Relaxed surfaces of Tl3PaS4 (I-43m)

Miller indices refer to the conventional cell with roughly a = 7.8 Å. A slab's termination, or an adsorbate's site, needn't be the most stable one. Unless it was free, the lattice is the bulk crystal's, which may come from another functional.

A (110) slab (3 Pa, 12 S and 9 Tl atoms), relaxed in r2SCAN+rVV10 with the first 12 atoms held:
24
Lattice="6.6389 0 0 -2.213 6.2592 0 0 0 31.7618" pbc="T T F"
S 1.369 1.936 12.528
Tl 4.426 1.565 13.171
Tl 0 4.694 13.171
S 3.582 5.065 13.813
Pa 0 0 15.881
S 2.533 0 15.881
S -0.844 2.388 15.881
Tl 2.213 3.13 15.881
S 3.582 5.065 17.949
Tl 4.426 1.565 18.591
Tl 0 4.694 18.591
S 1.369 1.936 19.234
Tl 4.735 1.922 8.527
S 2.121 2.976 8.976
Tl 0.99 0.474 9.993
S 1.791 6.182 10.721
S 5.147 3.608 10.841
Pa 2.634 3.845 11.253
Pa 2.634 3.845 20.508
S 5.147 3.608 20.92
S 1.791 6.182 21.041
Tl 0.99 0.474 21.769
S 2.121 2.976 22.786
Tl 4.735 1.922 23.235

A (110) slab (4 Pa, 16 S and 12 Tl atoms), relaxed in r2SCAN+rVV10 with the first 12 atoms held:
32
Lattice="6.6389 0 0 -2.213 6.2592 0 0 0 37.1824" pbc="T T F"
Pa 0 0 15.881
S 2.533 0 15.881
S -0.844 2.388 15.881
Tl 2.213 3.13 15.881
S 3.582 5.065 17.949
Tl 4.426 1.565 18.591
Tl 0 4.694 18.591
S 1.369 1.936 19.234
Tl 0 0 21.302
Pa 2.213 3.13 21.302
S 4.746 3.13 21.302
S 1.369 5.517 21.302
Tl 4.698 1.699 8.569
S 2.084 2.703 9.127
Tl 0.986 0.223 10.121
S 1.893 5.905 10.746
S 5.154 3.345 10.886
Pa 2.643 3.564 11.405
S 1.453 1.636 12.752
Tl 4.743 1.273 13.07
Tl -0.051 4.682 13.211
S 3.69 4.766 13.817
S 1.477 1.637 23.365
Tl 4.375 1.552 23.971
Tl 0.317 4.402 24.112
S 3.666 4.765 24.431
Pa 0.43 0.434 25.777
S 2.941 0.215 26.297
S -0.32 2.775 26.437
Tl 3.199 3.352 27.062
S 4.297 5.832 28.056
Tl 0.272 4.829 28.614
